Relaxed point defects in GaAlTe2 (R3m)

Each is one defect in a periodic cell, named by the atoms that it adds and removes. Nearby atoms may have rearranged, and its site needn't be the most stable one. Unless it was free, the lattice is the bulk crystal's, which may come from another functional.

One interstitial H atom (Al12Ga12HTe24, charge +1), relaxed in r2SCAN+rVV10:
49
Lattice="-8.1482 2.3522 -8.5415 -2.0371 -8.2327 -8.5415 -10.1853 1.1761 8.5415" pbc="T T T"
H -10.228 -5.839 -15.845
Al -10.191 -5.868 -14.185
Te -8.088 -4.662 -13.255
Te -12.287 -4.674 -13.228
Te -4.174 -7.016 -9.799
Te -10.193 -3.538 -9.754
Te -8.161 -0.101 -9.783
Te -14.254 -3.532 -9.747
Te -6.101 -3.527 -9.733
Ga -16.256 -4.74 -8.468
Ga -12.221 -4.722 -8.477
Ga -8.15 -4.709 -8.475
Ga -4.054 -4.681 -8.464
Ga -14.272 -1.181 -8.476
Ga -10.238 -1.204 -8.467
Ga -6.061 -1.181 -8.473
Al -16.272 -4.723 -5.994
Al -12.216 -4.705 -6.002
Al -8.153 -4.701 -6.002
Al -4.062 -4.69 -5.989
Al -14.263 -1.171 -5.999
Al -10.224 -1.19 -5.992
Al -6.085 -1.176 -6
Te -14.25 -3.523 -4.752
Te -6.108 -3.523 -4.753
Te -8.153 -7.051 -4.748
Te -10.187 -3.529 -4.738
Te -2.038 -3.514 -4.73
Te -8.155 -0.058 -4.721
Te -16.292 0.013 -4.741
Te -12.231 0.001 -4.721
Te -4.072 -0.001 -4.728
Te -10.094 -5.828 -1.24
Te -12.227 -2.351 -1.227
Te -4.091 -2.366 -1.224
Te -8.15 -2.342 -1.216
Te -14.256 1.177 -1.236
Te -10.191 1.171 -1.216
Te -6.119 1.175 -1.21
Ga -10.189 -3.478 0.071
Ga -12.225 -0.004 0.057
Ga -8.156 0 0.063
Ga -4.113 -0.04 0.073
Al -10.187 -3.49 2.546
Al -12.225 0.004 2.537
Al -8.148 0.004 2.538
Al -4.096 -0.019 2.551
Te -10.185 1.178 3.79
Ga -10.189 1.178 8.077

One interstitial H atom (Al12Ga12HTe24, charge -1), relaxed in r2SCAN+rVV10:
49
Lattice="-8.1482 2.3522 -8.5415 -2.0371 -8.2327 -8.5415 -10.1853 1.1761 8.5415" pbc="T T T"
Al -10.191 -5.829 -14.562
Te -8.144 -4.665 -13.309
Te -12.207 -4.71 -13.243
Te -4.09 -7.021 -9.768
Te -14.261 -3.477 -9.767
Te -10.207 -3.458 -9.761
Te -6.119 -3.462 -9.841
Te -8.149 0.049 -9.761
Ga -2.044 -8.181 -8.498
Ga -16.3 -4.654 -8.501
Ga -12.226 -4.661 -8.481
Ga -8.152 -4.627 -8.521
Ga -6.118 -1.163 -8.494
Ga -10.188 -1.112 -8.474
H -6.121 -5.623 -6.604
Al -7.711 -4.858 -6.107
Al -4.526 -4.862 -6.123
Al -12.169 -4.653 -6.005
Al -16.283 -4.646 -6.025
Al -10.181 -1.197 -6.001
Al -14.261 -1.134 -6.009
Al -6.108 -1.143 -6.009
Te -10.067 -3.562 -4.867
Te -2.164 -3.564 -4.872
Te -14.238 -3.489 -4.769
Te -16.315 0.045 -4.776
Te -12.213 0.003 -4.769
Te -8.15 0.051 -4.787
Te -4.066 0.063 -4.785
Te -8.156 -7.066 -4.684
Te -6.103 -3.377 -4.593
Te -10.193 -5.832 -1.229
Te -12.205 -2.306 -1.227
Te -8.158 -2.296 -1.209
Te -4.077 -2.282 -1.199
Te -14.261 1.216 -1.205
Te -10.176 1.221 -1.219
Te -6.105 1.223 -1.229
Ga -14.259 -3.455 0.013
Ga -10.178 -3.492 0.068
Ga -6.112 -3.476 0.054
Ga -12.207 0.039 0.06
Ga -8.128 0.058 0.06
Ga -4.082 0.071 0.096
Al -10.244 -3.473 2.542
Al -12.235 -0.021 2.536
Al -8.143 0.053 2.538
Al -4.073 0.067 2.573
Te -10.202 1.206 3.765

One interstitial H atom (Al32Ga32HTe64, atomic moments summing to 0.5 μB), relaxed in r2SCAN+rVV10:
129
Lattice="-16.2964 0 0 -8.1482 -14.1131 0 -8.1482 -4.7044 17.0831" pbc="T T T"
Ga -18.328 -3.537 0.046
Ga -14.269 -3.531 0.047
Ga -20.377 -14.109 0.057
Ga -12.214 -14.114 0.052
Ga -22.405 -10.61 0.055
Ga -18.333 -10.593 0.06
Ga -14.258 -10.595 0.061
Ga -10.186 -10.611 0.05
Ga -20.378 -7.064 0.061
Ga -16.297 -7.069 0.058
Ga -12.213 -7.062 0.068
Ga -8.147 -7.052 0.063
Ga -10.171 -3.54 0.062
Ga -6.128 -3.546 0.055
Ga -8.148 -0.017 0.065
H -24.425 -14.091 1.247
Al -20.378 -14.1 2.542
Al -16.291 -14.132 2.538
Al -12.208 -14.105 2.537
Al -22.398 -10.6 2.54
Al -18.33 -10.587 2.537
Al -14.259 -10.588 2.538
Al -10.188 -10.601 2.538
Al -20.377 -7.053 2.536
Al -16.294 -7.061 2.534
Al -12.212 -7.053 2.54
Al -8.146 -7.045 2.537
Al -18.317 -3.526 2.531
Al -14.271 -3.527 2.533
Al -10.171 -3.538 2.537
Al -6.122 -3.54 2.532
Al -24.431 -14.107 2.931
Te -18.326 -12.944 3.791
Te -14.256 -12.945 3.791
Te -20.369 -9.406 3.794
Te -16.296 -9.411 3.798
Te -12.22 -9.408 3.793
Te -8.147 -9.411 3.773
Te -18.334 -5.88 3.786
Te -14.257 -5.882 3.79
Te -10.181 -5.882 3.811
Te -6.111 -5.881 3.81
Te -12.222 -2.352 3.772
Te -8.145 -2.363 3.812
Te -4.071 -2.355 3.768
Te -22.326 -12.89 3.925
Te -10.251 -12.897 3.911
Te -16.293 -2.435 3.905
Te -26.481 -15.29 7.333
Te -22.406 -15.29 7.334
Te -18.334 -15.283 7.321
Te -14.257 -15.285 7.323
Te -24.444 -11.758 7.336
Te -20.363 -11.758 7.335
Te -16.295 -11.759 7.315
Te -12.226 -11.757 7.336
Te -22.403 -8.234 7.323
Te -18.33 -8.232 7.316
Te -14.26 -8.232 7.316
Te -10.186 -8.234 7.324
Te -20.366 -4.705 7.321
Te -16.294 -4.708 7.329
Te -12.226 -4.704 7.322
Te -8.148 -4.702 7.321
Ga -28.523 -16.47 8.602
Ga -24.444 -16.472 8.606
Ga -20.363 -16.469 8.603
Ga -16.296 -16.464 8.594
Ga -26.485 -12.937 8.606
Ga -22.402 -12.936 8.605
Ga -18.323 -12.934 8.604
Ga -14.267 -12.935 8.601
Ga -24.443 -9.402 8.603
Ga -20.362 -9.405 8.601
Ga -16.295 -9.411 8.598
Ga -12.228 -9.404 8.601
Ga -22.407 -5.88 8.593
Ga -18.333 -5.887 8.599
Ga -14.258 -5.888 8.601
Ga -10.186 -5.879 8.594
Al -28.521 -16.465 11.081
Al -24.445 -16.465 11.083
Al -20.371 -16.464 11.081
Al -16.298 -16.453 11.07
Al -26.483 -12.936 11.083
Al -22.407 -12.936 11.083
Al -18.324 -12.935 11.078
Al -14.268 -12.932 11.076
Al -24.445 -9.407 11.081
Al -20.364 -9.406 11.076
Al -16.297 -9.409 11.078
Al -12.231 -9.405 11.075
Al -22.4 -5.883 11.07
Al -18.332 -5.885 11.075
Al -14.259 -5.886 11.077
Al -10.195 -5.881 11.07
Te -26.484 -15.29 12.34
Te -22.408 -15.288 12.341
Te -18.334 -15.285 12.336
Te -14.264 -15.282 12.332
Te -24.446 -11.758 12.339
Te -20.366 -11.759 12.332
Te -16.297 -11.755 12.346
Te -12.229 -11.758 12.332
Te -22.403 -8.232 12.33
Te -18.332 -8.233 12.34
Te -14.264 -8.234 12.342
Te -10.193 -8.231 12.328
Te -20.368 -4.709 12.331
Te -16.297 -4.708 12.334
Te -12.227 -4.707 12.334
Te -8.149 -4.703 12.318
Te -30.405 -17.569 15.714
Te -18.491 -17.568 15.7
Te -24.45 -7.235 15.708
Te -26.477 -17.654 15.882
Te -22.412 -17.655 15.882
Te -28.524 -14.115 15.879
Te -24.442 -14.124 15.864
Te -20.368 -14.111 15.88
Te -16.294 -14.117 15.883
Te -26.489 -10.598 15.873
Te -22.398 -10.598 15.878
Te -18.332 -10.59 15.863
Te -14.264 -10.595 15.856
Te -20.363 -7.06 15.882
Te -16.298 -7.067 15.855
Te -12.23 -7.065 15.88
Ga -8.154 -4.711 16.572
